Relaxed structures: amorphous B56La37Si7 oxynitride with 30% N

A learned potential made each cell by melting and quenching, and DFT then relaxed it at 0 K.

A cell of the glass, with its volume free (B23La16N17O39Si3), relaxed in r2SCAN+rVV10:
98
Lattice="10.8733 0 0 0 10.8733 0 0 0 10.8733" pbc="T T T"
La 3.381 9.918 0.045
B 9.633 5.285 0.1
O 3.725 5.88 0.382
N 0.971 10.745 0.359
N 8.691 1.482 0.818
O 3.843 1.229 0.953
B 3.572 7.101 1.021
B 0.902 4.247 1.145
O 2.32 7.646 1.076
La 4.127 3.549 1.215
N 10.273 4.389 1.165
La 8.379 9.603 1.186
O 4.707 7.849 1.281
B 7.676 2.147 1.393
B 0.806 0.203 1.74
N 6.66 2.91 1.75
O 9.673 7.723 1.815
O 5.993 5.225 1.935
O 0.688 1.555 1.972
B 6.99 4.272 2.04
O 1.679 4.487 2.239
B 3.805 0.98 2.326
B 9.537 4.14 2.396
O 8.225 4.643 2.541
O 3.727 10.41 2.522
O 0.787 10.078 2.695
La 0.742 6.863 2.777
B 8.892 7.537 2.971
N 7.78 8.405 3.244
N 3.773 1.931 3.342
La 5.827 7.127 3.42
O 10.097 3.605 3.496
B 3.586 9.824 3.746
La 1.389 2.484 3.95
O 9.434 6.652 3.873
N 3.269 6.656 4.073
B 0.977 9.976 4.157
O 8.137 0.554 4.261
O 4.759 9.265 4.313
B 3.283 5.383 4.404
O 0.42 8.62 4.521
O 2.476 9.706 4.466
B 7.792 1.685 4.758
O 3.29 4.166 4.793
N 0.421 0.24 4.96
La 8.959 4.784 5.231
La 9.144 9.446 5.241
N 7.329 2.81 5.288
O 0.58 5.571 5.314
O 6.723 6.031 5.403
La 4.938 2.421 5.5
Si 5.131 9.497 5.881
La 1.991 7.552 6.046
O 0.57 3.316 6.144
O 5.475 0.145 6.159
B 0.961 4.694 6.271
O 6.406 8.541 6.259
Si 0.837 0.423 6.58
Si 7.095 7.036 6.612
O 8.674 7.417 6.634
N 2.397 1.071 6.833
O 3.964 8.944 6.884
B 10.506 2.887 7.177
O 0.73 9.739 7.225
N 1.886 5.091 7.298
O 8.676 10.595 7.42
N 10.537 1.42 7.485
B 2.986 4.359 7.461
N 4.072 3.667 7.642
N 9.677 3.904 7.639
B 3.088 0.802 7.919
B 9.274 0.814 8.007
O 0.505 7.561 7.959
O 6.791 6.413 8.077
O 5.892 2.26 8.187
B 4.186 8.29 8.166
O 3.562 7.112 8.266
B 0.905 8.848 8.287
La 6.408 10.841 8.413
B 4.984 3.221 8.644
La 7.729 3.826 8.72
O 3.808 0.551 8.939
La 9.126 7.416 9.109
O 4.944 8.878 9.117
N 8.694 1.441 9.195
N 1.538 9.1 9.517
La 1.841 6.232 9.66
O 5.196 3.847 9.848
O 10.042 9.42 10.212
B 8.061 1.051 10.42
La 6.009 6.507 10.394
B 0.518 9.698 10.362
La 10.862 1.994 10.487
N 8.32 5.299 10.46
O 10.615 6.177 10.49
O 7.456 8.261 10.485
O 6.955 0.254 10.591
O 1.495 3.866 10.823

A cell of the glass, with its volume free (B24La15N17O39Si3), relaxed in r2SCAN+rVV10:
98
Lattice="11.0708 0 0 0 11.0708 0 0 0 11.0708" pbc="T T T"
O 2.114 0.575 0.182
B 9.579 5.502 0.231
O 3.14 3.563 0.525
O 4.006 7.102 0.542
B 1.219 8.876 0.502
B 7.01 1.655 0.616
O 11.032 8.335 0.646
B 9.375 0.858 0.928
La 5.265 4.811 0.973
O 4.841 10.416 1.141
O 5.951 2.199 1.257
O 8.086 1.232 1.368
N 9.438 5.814 1.486
B 3.332 7.804 1.476
N 2.178 8.612 1.474
La 1.131 2.324 1.597
O 10.337 0.873 1.845
N 6.957 9.426 1.881
B 5.802 10.27 2.127
B 8.133 9.303 2.529
O 3.954 7.861 2.789
O 10.073 3.658 2.907
Si 8.992 4.971 2.875
O 7.462 4.445 3.017
O 3.639 5.561 2.986
La 10.978 7.582 2.954
N 9.304 9.221 3.139
La 3.02 10.302 3.139
O 1.53 0.912 3.227
N 5.505 10.918 3.393
B 3.578 4.232 3.525
B 4.146 6.722 3.528
La 6.711 1.965 3.581
O 4.769 3.611 3.637
N 2.268 3.716 3.7
B 10.056 2.992 4.145
O 9.497 5.912 4.102
La 10.542 11.037 4.136
O 9 2.201 4.448
B 1.246 3.508 4.463
N 1.169 9.423 4.505
B 5.99 10.317 4.583
N 4.884 6.794 4.743
B 5.09 8.079 5.047
O 7.233 10.789 5.035
N 0.096 3.115 5.083
O 0.895 7.07 5.133
N 5.191 9.358 5.3
La 6.279 4.826 5.402
B 1.374 8.357 5.398
N 6.391 2.441 6.02
B 7.952 10.498 6.192
La 10.386 5.77 6.33
N 9.208 0.027 6.424
B 5.286 1.823 6.482
O 8.254 4.761 6.588
O 2.11 8.453 6.648
O 2.988 4.168 6.708
N 4.205 1.152 6.905
La 8.86 2.521 6.95
O 7.326 9.636 7.113
B 3.677 5.165 7.265
La 2.018 2.196 7.362
B 2.024 7.264 7.44
O 8.91 7.382 7.382
N 5.149 5.382 7.491
La 4.152 9.896 7.605
N 3.201 6.52 7.703
B 9.821 10.971 7.735
B 4.636 6.698 7.902
O 0.796 6.94 7.943
O 11.014 3.915 7.971
Si 8.316 8.737 8.033
N 10.41 1.028 8.372
O 5.339 7.739 8.401
O 9.656 9.714 8.359
La 7.234 5.655 8.832
O 2.401 0.119 8.925
O 7.914 3.286 8.966
O 2.824 2.944 9.347
O 7.941 8.255 9.523
O 5.138 10.394 9.489
Si 10.955 4.089 9.568
La 10.559 7.844 9.589
B 10.224 1.353 9.737
B 6.885 2.85 9.705
O 5.771 3.563 9.976
N 9.837 5.336 9.992
B 1.932 10.833 10.154
O 7.02 1.552 10.307
O 10.648 2.606 10.285
O 1.376 9.546 10.328
La 4.379 1.243 10.421
B 2.469 3.706 10.401
O 1.284 4.463 10.381
O 9.598 0.548 10.673
La 5.863 8.547 10.8
O 6.554 6.164 10.926

A cell of the glass, with its volume free (B23La15N16O39Si3), relaxed in r2SCAN+rVV10:
96
Lattice="10.671 0 0 0 10.671 0 0 0 10.671" pbc="T T T"
La 5.644 2.438 0.011
O 0.407 10.396 0.194
La 3.668 6.086 0.473
La 7.25 9.526 0.539
N 1.437 7.419 0.603
O 9.647 7.419 0.645
O 7.788 2.571 1.048
Si 9.288 3.219 1.049
La 2.703 9.524 1.001
O 2.24 4.397 1.339
B 10.581 10.299 1.502
O 3.048 1.584 1.582
O 10.447 2.139 1.625
O 9.225 10.377 1.755
O 5.18 3.974 1.917
O 5.594 6.343 1.882
O 5.976 0.815 1.957
B 9.721 7.005 1.976
B 1.416 7.175 2.057
B 5.87 5.096 2.356
N 9.207 4.256 2.505
O 8.453 6.637 2.519
O 5.812 9.2 2.492
O 0.79 10.024 2.49
B 5.305 10.436 2.52
N 2.73 7.209 2.637
B 8.192 5.292 2.792
N 0.181 6.976 2.79
B 3.21 1.179 2.85
O 4.001 10.614 3.032
B 10.395 2.033 3.069
B 8.99 10.604 3.2
La 7.16 2.518 3.34
N 6.939 4.939 3.358
La 2.849 4.08 3.583
N 9.447 1.171 3.744
B 10.017 4.03 3.722
N 0.419 3.092 3.783
O 8.476 9.51 3.816
O 2.738 1.641 4.025
B 3.077 7.211 4.016
La 6.443 7.484 3.974
O 4.101 6.367 4.479
La 10.643 8.683 4.548
O 5.131 3.098 4.665
N 9.463 4.544 4.99
O 2.431 8.022 4.973
O 5.267 8.961 5.408
B 9.793 5.705 5.491
La 3.204 10.249 5.475
B 5.519 2.2 5.576
O 6.869 2.02 5.816
O 1.993 4.42 5.927
O 9.941 6.87 5.985
O 0.866 10.393 5.99
La 0.597 2.376 6.17
O 4.648 1.392 6.274
O 6.717 6.62 6.254
La 7.016 4.463 6.53
B 5.631 9.268 6.723
La 4.097 6.84 6.882
O 9.585 9.599 6.958
O 6.943 9.421 7.067
B 0.124 10.177 7.155
B 1.784 4.711 7.273
N 2.57 1.088 7.381
B 3.84 1.649 7.385
O 4.708 4.533 7.411
O 9.4 2.606 7.625
N 4.504 9.345 7.607
La 7.8 0.753 7.786
N 1.909 6.085 7.777
La 8.453 7.608 7.911
O 1.443 3.682 8.108
O 8.633 5.116 8.089
O 4.422 2.39 8.388
B 2.1 0.342 8.521
B 4.327 3.808 8.475
B 0.997 6.754 8.462
N 0.62 10.63 8.464
Si 8.88 3.656 8.827
O 7.31 3.031 8.954
O 4.987 6.66 9.122
N 0.063 7.429 9.131
Si 4.542 9.958 9.212
O 5.932 0.266 9.497
O 9.06 10.242 9.572
B 10.416 10.389 9.614
N 3.005 10.659 9.579
B 5.584 7.72 9.713
O 6.975 7.828 9.71
O 3.986 4.127 9.757
N 9.837 3.657 10.217
N 4.787 8.73 10.416
La 1.623 2.946 10.508
B 0.196 7.416 10.569

A cell of the glass, with its volume free (B23La16N17O39Si3), relaxed in r2SCAN+rVV10:
98
Lattice="10.7605 0 0 0 10.7605 0 0 0 10.7605" pbc="T T T"
N 1.597 9.787 0.069
O 6.167 3.465 0.279
O 6.249 5.94 0.291
La 9.202 7.778 0.345
La 2.949 7.631 0.455
O 4.565 1.71 0.57
La 6.075 10.252 0.659
B 6.397 7.364 0.846
O 3.841 4.884 0.937
O 8.65 10.441 0.852
O 0.271 3.466 1.043
Si 5.434 4.734 1.01
B 2.092 10.464 1.198
O 5.088 7.869 1.272
O 1.481 0.819 1.669
La 2.658 2.846 1.672
O 3.289 10.005 1.769
B 8.831 0.607 1.861
N 8.483 1.972 1.854
N 7.361 7.452 1.963
B 0.175 4.217 2.183
N 10.228 5.521 2.162
B 0.406 6.51 2.255
N 1.276 7.491 2.28
O 5.932 4.766 2.575
O 5.502 10.672 3.022
N 9.502 0.037 3.084
B 8.473 2.554 3.185
B 7.936 7.427 3.215
B 9.389 9.454 3.181
Si 3.954 10.297 3.264
N 0.83 3.769 3.395
N 9.224 8.194 3.406
B 6.079 3.683 3.48
La 5.112 7.149 3.615
N 7.374 3.184 3.835
O 3.172 0.818 3.925
O 4.921 3.191 4.04
O 3.676 8.958 4.107
N 9.682 2.278 4.18
B 0.398 2.686 4.217
B 9.42 0.828 4.315
O 3.098 6.169 4.29
N 7.45 6.819 4.437
La 9.383 5.044 4.614
La 1.597 7.888 4.879
La 6.101 1.317 5.271
N 1.186 2.177 5.318
O 8.933 0.245 5.425
Si 2.481 1.132 5.409
La 3.376 4.437 5.539
O 5.531 5.637 5.46
B 6.847 6.003 5.506
O 6.147 9.794 5.636
O 10.549 6.611 5.745
La 8.531 8.464 6.002
O 1.97 10.39 5.957
O 3.748 1.685 6.302
N 7.755 5.718 6.557
B 5.746 9.248 6.807
O 9.437 4.088 6.893
O 2.335 6.852 6.999
N 0.037 9.391 7.011
La 9.87 1.83 7.069
B 1.07 10.374 7.058
B 8.2 4.606 7.337
O 6.504 8.239 7.315
O 7.185 1.469 7.366
O 4.64 9.697 7.543
O 4.071 5.454 7.832
B 3.394 6.737 7.833
O 1.188 0.62 7.992
La 0.147 5.975 8.064
O 9.205 8.01 8.24
B 10.126 9.005 8.191
O 7.612 4.223 8.493
B 3.467 4.333 8.521
N 2.041 4.351 8.567
La 6.365 6.367 8.636
B 7.345 1.496 8.746
B 4.302 8.979 8.744
La 3.733 1.18 8.765
O 4.351 3.376 8.803
N 3.984 7.611 8.768
O 10.754 3.146 9.134
O 8.676 1.575 9.208
B 1.366 3.31 9.272
O 10.402 9.604 9.458
N 6.254 1.364 9.682
O 0.948 7.668 9.758
O 9.319 5.875 9.916
O 4.29 9.75 9.868
B 0.827 9.01 9.994
O 2.02 2.361 10.08
O 6.911 8.105 10.423
La 10.74 1.035 10.528
B 5.663 2.206 10.647
La 8.743 3.831 10.604

A cell of the glass, with its volume free (B24La15N17O39Si3), relaxed in r2SCAN+rVV10:
98
Lattice="10.8195 0 0 0 10.8195 0 0 0 10.8195" pbc="T T T"
Si 4.064 6.619 0.124
O 7.157 9.424 0.125
B 7.682 1.194 0.399
O 4.256 8.201 0.399
O 8.938 0.819 0.639
O 9.232 8.349 0.585
O 2.484 1.585 0.842
O 10.476 3.512 0.793
B 7.873 8.498 0.759
O 7.467 4.619 0.891
O 1.558 4.972 0.946
N 6.775 2.076 1.124
La 9.479 6.101 1.088
La 3.703 3.636 1.438
B 0.779 3.928 1.455
B 2.74 0.5 1.56
O 3.921 6.058 1.649
O 7.295 7.454 1.558
O 3.834 10.505 1.58
Si 7.123 3.49 2.052
O 1.592 0.179 2.477
La 10.159 1.762 2.466
N 1.24 3.394 2.727
B 6.864 7.852 2.83
La 4.012 8.276 2.804
N 5.836 4.052 2.921
O 8.45 3.415 2.963
B 0.864 9.95 3.035
O 7.065 9.173 3.158
N 4.158 2.295 3.386
O 1.53 8.752 3.356
O 10.42 10.206 3.372
La 5.955 0.54 3.48
O 0.48 5.532 3.553
O 9.191 6.574 3.583
O 6.179 7.033 3.66
B 1.238 4.337 3.832
B 5.215 3.12 3.864
B 10.075 5.691 4.153
N 4.309 10.226 4.402
La 2.376 1.735 4.649
La 7.119 5.088 4.754
B 1.515 8.389 4.753
La 8.889 8.897 4.834
N 8.122 0.51 5.001
O 1.839 4.107 5.019
B 9.139 1.337 5.103
N 10.099 2.299 5.062
N 5.879 2.957 5.174
N 9.667 4.905 5.309
N 2.875 8.324 5.296
B 3.429 9.834 5.386
O 0.403 8.383 5.476
B 9.519 3.496 5.68
B 4.913 3.311 6.215
B 3.402 7.393 6.272
N 2.763 10.657 6.391
N 3.799 2.476 6.629
B 9.607 5.748 6.571
N 8.642 6.844 6.603
O 8.55 3.408 6.689
O 4.753 7.577 6.673
O 5.12 4.576 6.798
O 2.593 6.595 6.969
La 7.193 1.444 7.192
O 8.761 9.246 7.202
Si 3.741 0.902 7.348
La 2.36 4.367 7.54
B 9.143 7.918 7.479
N 10.503 5.392 7.632
O 5.23 0.347 7.712
La 1.469 8.849 7.717
B 4.828 8.37 7.85
La 6.401 6.112 8.148
O 0.97 2.324 8.313
O 9.014 1.296 8.438
O 3.696 8.853 8.418
N 10.119 7.741 8.524
O 6.027 8.406 8.473
B 10.554 6.362 8.717
B 1.498 1.129 8.756
N 2.987 1.076 8.926
La 9.843 3.361 8.973
O 0.764 10.794 8.963
La 9.258 10.061 9.492
O 8.119 5.284 9.616
B 3.552 2.222 9.664
O 3.132 3.496 9.685
O 6.685 3.4 9.756
O 6.949 1.009 10.004
N 0.209 5.845 9.981
O 5.191 5.903 10.041
O 2.607 6.373 10.145
La 4.955 10.125 10.094
O 4.781 1.955 10.364
B 7.333 4.464 10.353
B 6.164 2.214 10.471
B 1.456 5.74 10.572

A cell of the glass, with its volume free (B23La16N17O39Si3), relaxed in r2SCAN+rVV10:
98
Lattice="10.7793 0 0 0 10.7793 0 0 0 10.7793" pbc="T T T"
La 1.714 3.874 0.477
O 10.703 6.097 0.456
B 8.433 9.394 0.52
O 4.669 9.332 0.645
O 5.949 1.73 0.726
N 10.293 1.94 0.676
O 2.646 7.128 0.802
B 0.326 0.954 1.004
N 7.517 3.554 0.975
La 3.671 0.604 1.186
B 6.091 6.626 1.311
O 1.136 0.04 1.411
La 0.922 8.397 1.399
O 3.747 4.435 1.481
B 6.812 2.452 1.562
B 8.004 4.76 1.63
N 9.036 9.402 1.67
B 10.475 5.665 1.759
B 4.546 8.634 1.838
N 7.006 5.771 2.046
N 5.242 7.442 2.142
N 9.342 4.916 2.163
O 2.088 2.481 2.399
O 0.725 5.934 2.7
O 3.577 9.159 2.768
N 7.113 2.085 2.925
La 9.534 2.656 2.962
La 3.413 6.063 2.974
B 9.232 9.079 3.026
O 6.418 10.46 3.291
B 3.023 2.531 3.378
O 10.426 8.551 3.433
O 4.009 1.52 3.48
B 6.773 5.894 3.478
B 7.033 0.883 3.677
O 5.613 5.349 4.064
O 8.286 9.158 4.058
B 6.894 9.434 4.167
O 3.148 3.592 4.292
O 7.645 6.412 4.391
O 0.305 1.83 4.558
La 5.599 3.048 4.698
La 9.968 6.601 4.67
La 4.005 10.018 4.947
O 7.493 1.018 4.973
B 0.839 0.794 5.241
O 9.702 4.147 5.165
N 6.231 9.035 5.322
O 3.772 7.157 5.535
O 2.149 0.709 5.612
O 1.351 6.025 5.718
O 1.761 8.655 5.718
O 10.709 10.572 5.652
La 1.311 3.595 5.893
La 5.996 6.787 6.089
Si 2.342 7.182 6.293
O 7.295 3.963 6.396
La 8.219 10.235 6.546
Si 8.89 4.234 6.569
Si 0.535 9.353 6.554
N 4.772 1.991 6.83
O 10.083 8.357 6.785
O 5.112 4.428 6.993
B 4.258 3.331 7.156
N 9.06 5.821 7.166
O 0.694 1.909 7.549
N 2.957 3.54 7.601
O 9.512 3.193 7.651
B 6.445 4.115 7.678
O 4.357 9.734 7.657
B 5.88 1.74 7.773
B 10.157 1.943 7.763
O 2.258 7.249 7.899
O 1.147 9.948 7.943
B 5.654 9.965 7.983
N 6.376 0.405 8.08
O 9.368 0.88 8.087
B 8.065 6.154 8.095
La 2.824 1.038 8.206
O 6.481 8.748 8.219
N 6.828 5.435 8.378
N 6.443 2.87 8.502
B 2.535 4.503 8.583
O 1.172 4.611 8.817
La 10.752 6.605 8.874
N 8.051 7.171 9.187
B 7.504 8.544 9.21
B 1.3 9.516 9.279
O 3.384 5.134 9.462
B 6.849 6.306 9.592
La 3.857 7.67 9.819
O 0.373 8.709 9.842
La 7.947 1.465 9.897
O 2.422 9.943 9.911
N 7.867 9.572 10.098
O 3.139 2.199 10.314
La 5.192 3.953 10.53
N 5.971 6.429 10.644
